Relaxed surfaces of Hg4ZnTe5 (R3m)

Miller indices refer to the conventional cell with roughly a = 4.7 Å, c = 56.9 Å. A slab's termination, or an adsorbate's site, needn't be the most stable one. Unless it was free, the lattice is the bulk crystal's, which may come from another functional.

A (11-20) slab with Hg2 beyond the crystal's formula (Hg42Te50Zn10), relaxed in r2SCAN+rVV10:
102
Lattice="7.8771 0 0 -2.6257 37.2735 0 0 0 27.9035" pbc="T T F"
Hg -0.023 8.892 8.184
Te 1.297 1.033 9.074
Te 6.554 4.939 9.101
Te 1.263 12.031 9.126
Te 6.511 15.874 9.085
Te 3.891 19.665 9.073
Te 1.264 23.562 9.13
Te 3.908 30.653 9.118
Te 1.296 34.512 9.089
Te 3.966 8.21 9.51
Te -1.288 26.855 9.534
Hg 1.011 3.662 9.882
Hg 0.997 14.686 9.926
Hg 6.278 18.508 9.916
Hg 3.6 22.289 9.9
Hg 3.66 33.294 9.912
Hg 1.061 37.146 9.915
Zn 6.424 7.387 9.972
Hg 3.627 10.902 10.016
Hg -1.608 29.561 10.046
Zn 1.041 25.912 10.187
Hg 0.138 0.172 11.465
Hg 5.408 4.039 11.474
Hg 5.419 15.041 11.524
Hg 2.748 18.791 11.465
Hg 0.109 22.642 11.505
Hg 2.775 29.827 11.546
Hg 0.182 33.729 11.53
Hg 0.156 11.119 11.556
Te 5.369 1.178 11.667
Te 2.706 4.87 11.713
Zn 2.744 7.513 11.733
Te 5.397 12.196 11.697
Te 2.724 15.948 11.673
Te 0.095 19.791 11.674
Te 5.297 23.504 11.72
Zn 5.346 26.151 11.738
Te 0.146 30.87 11.718
Te 5.358 34.599 11.664
Te 0.137 8.296 11.85
Te 2.757 26.973 11.814
Hg 4.038 0.18 13.952
Te 1.333 0.994 13.952
Hg 1.357 3.795 13.952
Te 6.599 4.848 13.952
Zn 6.606 7.487 13.952
Te 4.037 8.303 13.952
Hg 4.041 11.15 13.952
Te 1.379 12.117 13.952
Hg 1.382 14.938 13.952
Te 6.618 15.953 13.952
Hg -1.251 18.792 13.952
Te 3.929 19.628 13.952
Hg 3.941 22.429 13.952
Te 1.323 23.508 13.952
Zn 1.385 26.161 13.952
Te -1.219 26.931 13.952
Hg -1.202 29.773 13.952
Te 4.019 30.757 13.952
Hg 4.042 33.583 13.952
Te 1.402 34.61 13.952
Te 0.137 8.296 16.054
Te 2.757 26.973 16.089
Te 5.369 1.178 16.237
Te 2.706 4.87 16.191
Zn 2.744 7.513 16.17
Te 5.397 12.196 16.207
Te 2.724 15.948 16.23
Te 0.095 19.791 16.23
Te 5.297 23.504 16.184
Zn 5.346 26.151 16.165
Te 0.146 30.87 16.186
Te 5.358 34.599 16.24
Hg 0.156 11.119 16.348
Hg 0.138 0.172 16.439
Hg 5.408 4.039 16.429
Hg 5.419 15.041 16.379
Hg 2.748 18.791 16.439
Hg 0.109 22.642 16.398
Hg 2.775 29.827 16.357
Hg 0.182 33.729 16.373
Zn 1.041 25.912 17.716
Zn 6.424 7.387 17.932
Hg 3.627 10.902 17.888
Hg -1.608 29.561 17.857
Hg 1.011 3.662 18.021
Hg 0.997 14.686 17.977
Hg 6.278 18.508 17.988
Hg 3.6 22.289 18.004
Hg 3.66 33.294 17.992
Hg 1.061 37.146 17.989
Te 3.966 8.21 18.394
Te -1.288 26.855 18.37
Te 1.297 1.033 18.83
Te 6.554 4.939 18.802
Te 1.263 12.031 18.777
Te 6.511 15.874 18.818
Te 3.891 19.665 18.831
Te 1.264 23.562 18.774
Te 3.908 30.653 18.785
Te 1.296 34.512 18.814
Hg -0.023 8.892 19.719

A (11-20) slab with Hg2Te2 beyond the crystal's formula (Hg42Te52Zn10), relaxed in r2SCAN+rVV10:
104
Lattice="7.8771 0 0 -2.6257 37.2735 0 0 0 27.9035" pbc="T T F"
Te 4.974 12.191 6.782
Hg -0.598 12.203 8.014
Hg 4.348 10.41 8.686
Te 1.349 0.95 9.071
Te 6.622 4.798 9.124
Te 6.464 15.836 9.109
Te 3.863 19.641 9.059
Te 1.249 23.503 9.136
Te 3.924 30.591 9.112
Te 1.327 34.447 9.085
Te 3.952 7.888 9.529
Te 1.6 12.195 9.495
Te -1.277 26.812 9.522
Hg 1.09 3.559 9.927
Hg 6.227 18.479 9.929
Hg 3.6 22.263 9.898
Hg 3.688 33.226 9.911
Hg 1.111 37.073 9.921
Hg 0.987 14.947 10.036
Hg -1.588 29.514 10.043
Zn 6.373 7.122 10.193
Zn 1.041 25.854 10.19
Te 5.128 11.962 11.448
Hg 0.163 0.118 11.454
Hg 5.405 3.99 11.514
Hg 5.45 14.733 11.521
Hg 2.763 18.792 11.48
Hg 0.119 22.545 11.512
Hg 2.79 29.765 11.539
Hg 0.199 33.674 11.522
Te 5.396 1.129 11.676
Te 2.718 4.857 11.74
Hg -0.05 11.33 11.679
Te 0.076 19.702 11.699
Te 5.317 23.463 11.702
Zn 5.361 26.107 11.729
Te 0.164 30.816 11.72
Te 5.375 34.542 11.664
Zn 2.662 7.536 11.809
Te 0.101 8.37 11.797
Te 2.833 15.962 11.757
Te 2.765 26.913 11.813
Hg 4.072 0.102 13.952
Te 1.362 0.918 13.952
Hg 1.378 3.707 13.952
Te 6.645 4.834 13.952
Zn 6.661 7.487 13.952
Te 4.046 8.28 13.952
Hg 4.215 11.159 13.952
Te 1.423 12.082 13.952
Hg 1.367 14.898 13.952
Te 6.576 15.798 13.952
Hg -1.297 18.638 13.952
Te 3.943 19.644 13.952
Hg 3.966 22.448 13.952
Te 1.323 23.451 13.952
Zn 1.388 26.103 13.952
Te -1.213 26.879 13.952
Hg -1.187 29.717 13.952
Te 4.032 30.692 13.952
Hg 4.064 33.514 13.952
Te 1.422 34.541 13.952
Zn 2.662 7.536 16.095
Te 0.101 8.37 16.107
Te 2.833 15.962 16.146
Te 2.765 26.913 16.09
Te 5.396 1.129 16.228
Te 2.718 4.857 16.164
Hg -0.05 11.33 16.225
Te 0.076 19.702 16.205
Te 5.317 23.463 16.202
Zn 5.361 26.107 16.175
Te 0.164 30.816 16.184
Te 5.375 34.542 16.239
Hg 0.163 0.118 16.45
Hg 5.405 3.99 16.39
Hg 5.45 14.733 16.382
Hg 2.763 18.792 16.423
Hg 0.119 22.545 16.392
Hg 2.79 29.765 16.364
Hg 0.199 33.674 16.382
Te 5.128 11.962 16.456
Zn 6.373 7.122 17.71
Zn 1.041 25.854 17.714
Hg 0.987 14.947 17.868
Hg -1.588 29.514 17.861
Hg 1.09 3.559 17.976
Hg 6.227 18.479 17.975
Hg 3.6 22.263 18.006
Hg 3.688 33.226 17.993
Hg 1.111 37.073 17.983
Te 3.952 7.888 18.375
Te 1.6 12.195 18.409
Te -1.277 26.812 18.382
Te 1.349 0.95 18.833
Te 6.622 4.798 18.78
Te 6.464 15.836 18.795
Te 3.863 19.641 18.844
Te 1.249 23.503 18.768
Te 3.924 30.591 18.792
Te 1.327 34.447 18.818
Hg 4.348 10.41 19.218
Hg -0.598 12.203 19.889
Te 4.974 12.191 21.121

A (11-20) slab with Hg4Te2 beyond the crystal's formula (Hg44Te52Zn10), relaxed in r2SCAN+rVV10:
106
Lattice="7.8771 0 0 -2.6257 37.2735 0 0 0 27.9035" pbc="T T F"
Te 4.87 1.312 6.843
Hg 3.259 4.546 7.898
Hg 7.204 1.231 8.036
Hg 1.715 36.447 8.347
Te 6.54 4.89 9.131
Te 1.297 11.931 9.122
Te 6.588 15.808 9.078
Te 3.968 19.581 9.07
Te 1.352 23.473 9.126
Te 4.047 30.446 9.133
Te 1.333 33.929 9.11
Te 1.563 1.11 9.446
Te 3.956 8.155 9.527
Te -1.188 26.761 9.544
Hg 1.127 3.932 9.854
Hg 1.061 14.573 9.909
Hg 6.361 18.44 9.914
Hg 3.686 22.202 9.902
Hg 3.933 33.031 10.001
Hg 3.664 10.866 10.053
Hg -1.433 29.45 10.127
Zn 6.281 7.238 10.195
Zn 1.136 25.813 10.199
Te 5.051 0.966 11.358
Hg 5.406 3.752 11.472
Hg 5.467 15.028 11.512
Hg 2.81 18.725 11.46
Hg 0.181 22.584 11.503
Hg 0.182 11.088 11.556
Hg 2.78 29.781 11.563
Hg 7.754 0.44 11.653
Te 5.439 12.169 11.701
Te 2.761 15.878 11.661
Te 0.163 19.729 11.676
Te 5.368 23.431 11.724
Zn 5.417 26.083 11.74
Te 0.212 30.923 11.744
Hg 0.18 33.951 11.669
Te 5.339 34.687 11.653
Zn 2.761 7.455 11.764
Te 0.148 8.24 11.826
Te 2.831 26.911 11.819
Te 2.77 4.83 11.857
Hg 4.428 0.32 13.952
Te 1.411 0.874 13.952
Hg 1.238 3.65 13.952
Te 6.54 4.739 13.952
Zn 6.638 7.404 13.952
Te 4.072 8.284 13.952
Hg 4.095 11.125 13.952
Te 1.42 12.045 13.952
Hg 1.443 14.872 13.952
Te 6.677 15.884 13.952
Hg -1.173 18.72 13.952
Te 4 19.537 13.952
Hg 4.021 22.334 13.952
Te 1.405 23.422 13.952
Zn 1.475 26.071 13.952
Te -1.132 26.841 13.952
Hg -1.032 29.668 13.952
Te 4.138 30.632 13.952
Hg 4.247 33.413 13.952
Te 1.604 34.658 13.952
Te 2.77 4.83 16.046
Zn 2.761 7.455 16.139
Te 0.148 8.24 16.077
Te 2.831 26.911 16.085
Te 5.439 12.169 16.203
Te 2.761 15.878 16.243
Te 0.163 19.729 16.228
Te 5.368 23.431 16.179
Zn 5.417 26.083 16.164
Te 0.212 30.923 16.16
Hg 0.18 33.951 16.235
Hg 7.754 0.44 16.25
Hg 0.182 11.088 16.348
Hg 2.78 29.781 16.34
Te 5.339 34.687 16.25
Hg 5.406 3.752 16.431
Hg 5.467 15.028 16.391
Hg 2.81 18.725 16.444
Hg 0.181 22.584 16.4
Te 5.051 0.966 16.546
Zn 6.281 7.238 17.709
Zn 1.136 25.813 17.704
Hg -1.433 29.45 17.777
Hg 3.664 10.866 17.851
Hg 3.933 33.031 17.902
Hg 1.127 3.932 18.049
Hg 1.061 14.573 17.995
Hg 6.361 18.44 17.99
Hg 3.686 22.202 18.002
Te 3.956 8.155 18.376
Te -1.188 26.761 18.359
Te 1.563 1.11 18.458
Te 6.54 4.89 18.773
Te 1.297 11.931 18.782
Te 6.588 15.808 18.825
Te 3.968 19.581 18.833
Te 1.352 23.473 18.777
Te 4.047 30.446 18.77
Te 1.333 33.929 18.794
Hg 1.715 36.447 19.557
Hg 7.204 1.231 19.867
Hg 3.259 4.546 20.005
Te 4.87 1.312 21.061

A (11-20) slab with Hg2 beyond the crystal's formula (Hg22Te25Zn5), relaxed in r2SCAN+rVV10:
52
Lattice="7.8771 0 0 2.6257 18.6368 0 0 0 27.9035" pbc="T T F"
Hg 7.831 8.942 8.187
Te 1.279 1.073 9.076
Te 6.542 4.978 9.105
Te 9.141 12.073 9.129
Te 6.517 15.913 9.086
Te 3.957 8.251 9.512
Hg 0.999 3.704 9.888
Hg 8.882 14.731 9.93
Hg 6.291 18.548 9.918
Zn 6.414 7.427 9.975
Hg 3.629 10.945 10.018
Hg 0.126 0.206 11.468
Hg 5.399 4.073 11.477
Hg 5.427 15.09 11.53
Hg 8.032 11.165 11.559
Te 5.355 1.208 11.668
Te 2.699 4.909 11.713
Zn 2.735 7.555 11.735
Te 5.398 12.241 11.697
Te 2.732 15.995 11.673
Te 8.007 8.337 11.851
Hg 4.022 0.209 13.952
Te 1.321 1.035 13.952
Hg 1.35 3.837 13.952
Te 6.59 4.885 13.952
Zn 6.599 7.525 13.952
Te 4.031 8.342 13.952
Hg 4.044 11.192 13.952
Te 9.26 12.159 13.952
Hg 9.27 14.982 13.952
Te 6.631 16.001 13.952
Te 8.007 8.337 16.052
Te 5.355 1.208 16.235
Te 2.699 4.909 16.19
Zn 2.735 7.555 16.169
Te 5.398 12.241 16.206
Te 2.732 15.995 16.231
Hg 8.032 11.165 16.345
Hg 0.126 0.206 16.435
Hg 5.399 4.073 16.427
Hg 5.427 15.09 16.374
Zn 6.414 7.427 17.928
Hg 3.629 10.945 17.885
Hg 0.999 3.704 18.016
Hg 8.882 14.731 17.974
Hg 6.291 18.548 17.985
Te 3.957 8.251 18.392
Te 1.279 1.073 18.828
Te 6.542 4.978 18.799
Te 9.141 12.073 18.774
Te 6.517 15.913 18.817
Hg 7.831 8.942 19.717

A (11-20) slab with Hg2Te4 beyond the crystal's formula (Hg42Te54Zn10), relaxed in r2SCAN+rVV10:
106
Lattice="7.8771 0 0 -2.6257 37.2735 0 0 0 27.9035" pbc="T T F"
Te -2.268 33.93 6.81
Te 1.443 30.332 7.671
Hg -0.176 32.549 7.67
Te 1.092 0.995 9.033
Te 6.431 4.92 9.124
Te 1.225 11.997 9.117
Te 6.509 15.839 9.09
Te 3.893 19.61 9.076
Te 1.278 23.462 9.128
Hg 4.169 33.735 9.101
Te 1.495 34.664 9.142
Te 3.674 30.736 9.249
Te 3.887 8.194 9.534
Te -1.318 26.708 9.509
Hg -0.371 29.23 9.681
Hg 3.519 0.07 9.869
Hg 0.874 3.612 9.897
Hg 0.997 14.631 9.923
Hg 6.285 18.464 9.925
Hg 3.624 22.216 9.922
Hg 3.579 10.895 10.049
Zn 6.22 7.262 10.187
Zn 1.041 25.775 10.217
Hg 0.066 0.039 11.48
Hg 5.294 3.992 11.506
Hg 0.086 11.167 11.539
Hg 5.368 15.057 11.517
Hg 2.714 18.803 11.475
Hg 0.059 22.653 11.517
Hg 0.231 34.01 11.511
Te 5.334 34.511 11.592
Te 5.304 1.146 11.671
Te 2.59 4.829 11.704
Zn 2.645 7.477 11.734
Te 5.332 12.204 11.721
Te 2.678 15.951 11.674
Te 0.061 19.796 11.681
Te 5.254 23.549 11.712
Zn 5.192 26.226 11.73
Hg 2.487 30.179 11.705
Te -0.191 31.029 11.749
Te 0.061 8.317 11.814
Te 2.636 27.091 11.785
Hg 3.923 0.189 13.952
Te 1.22 0.973 13.952
Hg 1.243 3.78 13.952
Te 6.503 4.862 13.952
Zn 6.565 7.51 13.952
Te 3.956 8.259 13.952
Hg 3.98 11.098 13.952
Te 1.329 12.09 13.952
Hg 1.363 14.909 13.952
Te 6.593 15.922 13.952
Hg -1.257 18.747 13.952
Te 3.925 19.622 13.952
Hg 3.938 22.42 13.952
Te 1.31 23.491 13.952
Zn 1.425 26.134 13.952
Te -1.274 26.818 13.952
Hg -1.185 29.564 13.952
Te 4.01 30.738 13.952
Hg 4.142 33.556 13.952
Te 1.487 34.613 13.952
Te 0.061 8.317 16.089
Te 2.636 27.091 16.118
Te 5.304 1.146 16.232
Te 2.59 4.829 16.199
Zn 2.645 7.477 16.169
Te 5.332 12.204 16.182
Te 2.678 15.951 16.23
Te 0.061 19.796 16.223
Te 5.254 23.549 16.192
Zn 5.192 26.226 16.173
Hg 2.487 30.179 16.198
Te -0.191 31.029 16.154
Te 5.334 34.511 16.312
Hg 0.066 0.039 16.423
Hg 5.294 3.992 16.398
Hg 0.086 11.167 16.364
Hg 5.368 15.057 16.386
Hg 2.714 18.803 16.429
Hg 0.059 22.653 16.387
Hg 0.231 34.01 16.393
Zn 6.22 7.262 17.716
Zn 1.041 25.775 17.686
Hg 3.579 10.895 17.855
Hg 3.519 0.07 18.035
Hg 0.874 3.612 18.006
Hg 0.997 14.631 17.981
Hg 6.285 18.464 17.979
Hg 3.624 22.216 17.982
Hg -0.371 29.23 18.223
Te 3.887 8.194 18.37
Te -1.318 26.708 18.394
Te 3.674 30.736 18.655
Te 6.431 4.92 18.779
Te 1.225 11.997 18.786
Te 6.509 15.839 18.814
Te 3.893 19.61 18.827
Te 1.278 23.462 18.776
Hg 4.169 33.735 18.803
Te 1.495 34.664 18.761
Te 1.092 0.995 18.871
Te 1.443 30.332 20.232
Hg -0.176 32.549 20.233
Te -2.268 33.93 21.094

A (11-20) slab with Te2 beyond the crystal's formula (Hg40Te52Zn10), relaxed in r2SCAN+rVV10:
102
Lattice="7.8771 0 0 -2.6257 37.2735 0 0 0 27.9035" pbc="T T F"
Te -0.355 9.644 7.854
Te 6.908 5.145 9.026
Te 1.431 0.969 9.066
Te 0.968 11.686 9.138
Te 3.649 19.615 9.093
Te 1.143 23.499 9.133
Te 3.887 30.572 9.124
Te 1.347 34.485 9.111
Te 6.22 15.729 9.159
Hg 3.171 10.2 9.549
Te -1.36 26.825 9.542
Te 4.228 7.778 9.559
Zn 6.948 7.796 9.656
Hg 1.205 3.629 9.809
Hg 5.976 18.408 9.936
Hg 3.472 22.258 9.936
Hg 3.687 33.226 9.916
Hg 1.206 37.133 9.954
Hg -1.617 29.551 10.08
Hg 0.745 15.585 10.205
Zn 0.947 25.861 10.204
Hg 5.677 4.229 11.313
Hg 0.207 0.143 11.434
Te 5.257 11.753 11.436
Hg 2.676 18.644 11.537
Hg 0.017 22.509 11.485
Te 5.505 1.254 11.628
Te -0.043 19.632 11.605
Hg 2.742 29.795 11.558
Hg 0.243 33.78 11.576
Te 5.394 34.543 11.647
Te 5.222 23.447 11.699
Zn 5.272 26.121 11.736
Te 0.137 30.865 11.727
Te 2.903 4.683 11.752
Zn 2.92 7.317 11.789
Hg 0.135 10.993 11.828
Hg 5.653 14.416 11.774
Te 2.857 15.81 11.758
Te 2.676 26.905 11.822
Te 0.367 8.191 11.896
Hg 4.235 0.29 13.952
Te 1.457 0.8 13.952
Hg 1.507 3.586 13.952
Te 6.779 4.688 13.952
Zn 6.827 7.305 13.952
Te 4.251 8.119 13.952
Hg 4.377 10.95 13.952
Te 1.557 12.119 13.952
Hg 1.217 14.888 13.952
Te 6.488 15.976 13.952
Hg 6.437 19.053 13.952
Te 3.738 19.703 13.952
Hg 3.806 22.569 13.952
Te 1.154 23.434 13.952
Zn 1.282 26.117 13.952
Te -1.304 26.893 13.952
Hg -1.209 29.766 13.952
Te 4.004 30.703 13.952
Hg 4.107 33.548 13.952
Te 1.504 34.649 13.952
Te 0.367 8.191 16.008
Zn 2.92 7.317 16.114
Hg 0.135 10.993 16.076
Hg 5.653 14.416 16.13
Te 2.857 15.81 16.145
Te 2.676 26.905 16.082
Te 2.903 4.683 16.152
Te 5.222 23.447 16.204
Zn 5.272 26.121 16.167
Te 0.137 30.865 16.176
Te 5.505 1.254 16.276
Te -0.043 19.632 16.298
Hg 2.742 29.795 16.346
Hg 0.243 33.78 16.328
Te 5.394 34.543 16.257
Hg 2.676 18.644 16.367
Hg 0.017 22.509 16.419
Hg 0.207 0.143 16.47
Te 5.257 11.753 16.467
Hg 5.677 4.229 16.59
Hg 0.745 15.585 17.698
Zn 0.947 25.861 17.699
Hg -1.617 29.551 17.823
Hg 1.206 37.133 17.949
Hg 5.976 18.408 17.967
Hg 3.472 22.258 17.968
Hg 3.687 33.226 17.987
Hg 1.205 3.629 18.094
Zn 6.948 7.796 18.248
Te 4.228 7.778 18.345
Hg 3.171 10.2 18.355
Te -1.36 26.825 18.362
Te 6.22 15.729 18.744
Te 1.431 0.969 18.838
Te 0.968 11.686 18.766
Te 3.649 19.615 18.811
Te 1.143 23.499 18.77
Te 3.887 30.572 18.78
Te 1.347 34.485 18.793
Te 6.908 5.145 18.877
Te -0.355 9.644 20.05

A (11-20) slab with Hg6 beyond the crystal's formula (Hg46Te50Zn10), relaxed in r2SCAN+rVV10:
106
Lattice="7.8771 0 0 -2.6257 37.2735 0 0 0 27.9035" pbc="T T F"
Hg 5.348 12.727 7.942
Hg 3.454 15.372 7.853
Hg 2.689 27.514 8.186
Te 1.382 1.016 9.077
Te 6.623 4.91 9.127
Te 1.327 11.977 9.094
Te 6.73 15.905 9.085
Te 3.984 19.617 9.066
Te 1.39 23.551 9.103
Te 3.997 30.647 9.133
Te 1.375 34.493 9.091
Te 4.077 8.225 9.513
Te -1.188 26.82 9.511
Hg 1.265 14.659 9.789
Hg 1.085 3.642 9.899
Hg 3.784 10.961 9.909
Hg 6.392 18.544 9.922
Hg 3.713 22.253 9.882
Hg 3.738 33.303 9.932
Hg 1.142 37.129 9.919
Zn 1.27 26 9.975
Hg -1.517 29.513 10.023
Zn 6.401 7.266 10.174
Hg 0.24 0.15 11.473
Hg 5.47 3.998 11.507
Hg 0.188 11.185 11.515
Hg 5.547 15.054 11.472
Hg 2.851 18.731 11.469
Hg 0.25 22.648 11.479
Hg 0.278 33.662 11.528
Hg 2.884 29.736 11.562
Te 5.461 1.145 11.674
Te 2.784 4.872 11.709
Zn 2.829 7.525 11.717
Te 2.839 15.907 11.708
Te 0.221 19.789 11.684
Te 5.419 23.467 11.704
Zn 5.463 26.114 11.73
Te 0.249 30.813 11.701
Te -2.414 34.576 11.674
Te 0.233 8.328 11.807
Te 5.442 12.213 11.751
Te 2.861 26.91 11.851
Hg 4.118 0.141 13.952
Te 1.426 0.996 13.952
Hg 1.44 3.804 13.952
Te 6.688 4.86 13.952
Zn 6.752 7.513 13.952
Te 4.137 8.268 13.952
Hg 4.058 11.091 13.952
Te 1.424 12.074 13.952
Hg 1.445 14.882 13.952
Te 6.717 15.937 13.952
Hg -1.137 18.768 13.952
Te 4.041 19.602 13.952
Hg 4.074 22.403 13.952
Te 1.441 23.465 13.952
Zn 1.452 26.102 13.952
Te -1.121 26.905 13.952
Hg -1.107 29.751 13.952
Te 4.114 30.736 13.952
Hg 4.125 33.56 13.952
Te 1.483 34.573 13.952
Te 0.233 8.328 16.096
Te 2.861 26.91 16.053
Te 5.461 1.145 16.229
Te 2.784 4.872 16.195
Zn 2.829 7.525 16.186
Te 5.442 12.213 16.152
Te 2.839 15.907 16.196
Te 0.221 19.789 16.219
Te 5.419 23.467 16.199
Zn 5.463 26.114 16.173
Te 0.249 30.813 16.202
Te -2.414 34.576 16.229
Hg 2.884 29.736 16.342
Hg 0.24 0.15 16.43
Hg 5.47 3.998 16.397
Hg 0.188 11.185 16.388
Hg 5.547 15.054 16.432
Hg 2.851 18.731 16.435
Hg 0.25 22.648 16.424
Hg 0.278 33.662 16.375
Zn 6.401 7.266 17.73
Zn 1.27 26 17.928
Hg -1.517 29.513 17.88
Hg 1.085 3.642 18.004
Hg 3.784 10.961 17.995
Hg 6.392 18.544 17.982
Hg 3.713 22.253 18.021
Hg 3.738 33.303 17.971
Hg 1.142 37.129 17.984
Hg 1.265 14.659 18.115
Te 4.077 8.225 18.391
Te -1.188 26.82 18.392
Te 1.382 1.016 18.826
Te 6.623 4.91 18.777
Te 1.327 11.977 18.81
Te 6.73 15.905 18.819
Te 3.984 19.617 18.838
Te 1.39 23.551 18.8
Te 3.997 30.647 18.77
Te 1.375 34.493 18.813
Hg 2.689 27.514 19.717
Hg 5.348 12.727 19.962
Hg 3.454 15.372 20.051

A (11-20) slab with Te2Zn2 beyond the crystal's formula (Hg40Te52Zn12), relaxed in r2SCAN+rVV10:
104
Lattice="7.8771 0 0 -2.6257 37.2735 0 0 0 27.9035" pbc="T T F"
Te -0.021 8.405 7.295
Zn 2.132 8.28 8.377
Te 1.314 0.905 9.081
Te 6.505 4.749 9.103
Te 1.171 12.004 9.088
Te 6.525 15.845 9.09
Te 3.878 19.609 9.069
Te 1.25 23.504 9.117
Te 3.901 30.58 9.111
Te 1.3 34.418 9.08
Zn 7.061 7.261 9.445
Te -1.303 26.779 9.525
Te 4.189 8.342 9.767
Hg 0.991 3.525 9.865
Hg 1.009 14.637 9.938
Hg 6.27 18.477 9.914
Hg 3.581 22.234 9.894
Hg 3.665 33.217 9.919
Hg 1.086 37.04 9.931
Hg -1.622 29.482 10.039
Hg 3.551 11.132 10.065
Zn 1.03 25.85 10.183
Hg 0.119 0.115 11.481
Hg 5.411 3.988 11.512
Hg 0.15 10.984 11.509
Hg 5.447 15.039 11.533
Hg 2.753 18.732 11.467
Hg 0.102 22.595 11.498
Hg 2.768 29.761 11.539
Hg 0.165 33.646 11.512
Te 5.353 1.101 11.687
Te 2.693 4.811 11.671
Te 2.734 15.89 11.689
Te 0.102 19.745 11.666
Te 5.286 23.439 11.714
Zn 5.333 26.084 11.735
Te 0.133 30.789 11.713
Te 5.351 34.532 11.67
Zn 2.697 7.453 11.807
Te 0.112 8.178 11.782
Te 5.426 12.178 11.753
Te 2.746 26.906 11.812
Hg 4.05 0.033 13.952
Te 1.354 0.923 13.952
Hg 1.425 3.72 13.952
Te 6.631 4.758 13.952
Zn 6.634 7.378 13.952
Te 4.065 8.237 13.952
Hg 3.985 11.09 13.952
Te 1.322 12.01 13.952
Hg 1.395 14.837 13.952
Te 6.656 15.929 13.952
Hg -1.242 18.777 13.952
Te 3.931 19.574 13.952
Hg 3.934 22.376 13.952
Te 1.314 23.447 13.952
Zn 1.376 26.098 13.952
Te -1.23 26.857 13.952
Hg -1.205 29.697 13.952
Te 4.012 30.671 13.952
Hg 4.048 33.492 13.952
Te 1.391 34.485 13.952
Zn 2.697 7.453 16.097
Te 0.112 8.178 16.122
Te 2.746 26.906 16.091
Te 5.353 1.101 16.217
Te 2.693 4.811 16.232
Te 5.426 12.178 16.15
Te 2.734 15.89 16.215
Te 0.102 19.745 16.237
Te 5.286 23.439 16.189
Zn 5.333 26.084 16.169
Te 0.133 30.789 16.191
Te 5.351 34.532 16.234
Hg 0.119 0.115 16.423
Hg 5.411 3.988 16.392
Hg 0.15 10.984 16.394
Hg 5.447 15.039 16.37
Hg 2.753 18.732 16.437
Hg 0.102 22.595 16.405
Hg 2.768 29.761 16.364
Hg 0.165 33.646 16.392
Zn 1.03 25.85 17.721
Hg 3.551 11.132 17.839
Hg -1.622 29.482 17.864
Hg 0.991 3.525 18.039
Hg 1.009 14.637 17.965
Hg 6.27 18.477 17.99
Hg 3.581 22.234 18.009
Hg 3.665 33.217 17.985
Hg 1.086 37.04 17.972
Te 4.189 8.342 18.137
Te -1.303 26.779 18.378
Zn 7.061 7.261 18.458
Te 1.314 0.905 18.823
Te 6.505 4.749 18.801
Te 1.171 12.004 18.815
Te 6.525 15.845 18.814
Te 3.878 19.609 18.835
Te 1.25 23.504 18.787
Te 3.901 30.58 18.792
Te 1.3 34.418 18.823
Zn 2.132 8.28 19.526
Te -0.021 8.405 20.608

A (11-20) slab with Hg6Te6 beyond the crystal's formula (Hg22Te26Zn4), relaxed in r2SCAN+rVV10:
52
Lattice="7.8771 0 0 2.6257 18.6368 0 0 0 25.6296" pbc="T T F"
Te 5.226 12.004 6.841
Te 2.454 15.236 6.807
Te 5.685 1.446 6.971
Hg 9.562 17.786 7.07
Hg 4.981 14.693 7.81
Hg 7.532 11.896 8.099
Hg 4.111 0.804 9.094
Te 1.366 0.99 9.056
Te 6.517 4.822 9.11
Hg 4.395 10.754 9.285
Te 3.994 8.047 9.408
Hg 9.23 14.876 9.432
Te 6.697 16.118 9.355
Te 9.558 12.024 9.766
Hg 0.976 3.611 9.903
Zn 6.315 7.141 10.171
Hg 0.3 0.276 11.518
Hg 5.399 3.774 11.476
Te 5.331 12.212 11.541
Te 5.41 0.974 11.649
Zn 2.749 7.423 11.638
Te 2.743 15.996 11.614
Te 2.708 4.773 11.746
Hg 5.425 15.14 11.675
Te 8.013 8.246 11.803
Hg 7.851 11.077 11.937
Hg 3.913 11.077 13.692
Te 4.074 8.246 13.826
Te 6.647 4.773 13.884
Te 1.472 0.974 13.981
Zn 6.688 7.423 13.992
Hg 9.363 15.14 13.954
Te 6.682 15.996 14.016
Hg 4.238 0.276 14.111
Te 9.269 12.212 14.089
Hg 1.461 3.774 14.154
Zn 2.377 7.141 15.458
Hg 4.914 3.611 15.726
Te 5.62 12.024 15.863
Te 7.933 8.047 16.222
Hg 5.292 14.876 16.198
Hg 8.334 10.754 16.345
Te 2.758 16.118 16.275
Hg 0.172 0.804 16.535
Te 2.579 4.822 16.519
Te 5.304 0.99 16.574
Hg 3.594 11.896 17.53
Hg 8.92 14.693 17.819
Hg 5.624 17.786 18.559
Te 1.747 1.446 18.658
Te 9.165 12.004 18.788
Te 6.393 15.236 18.823
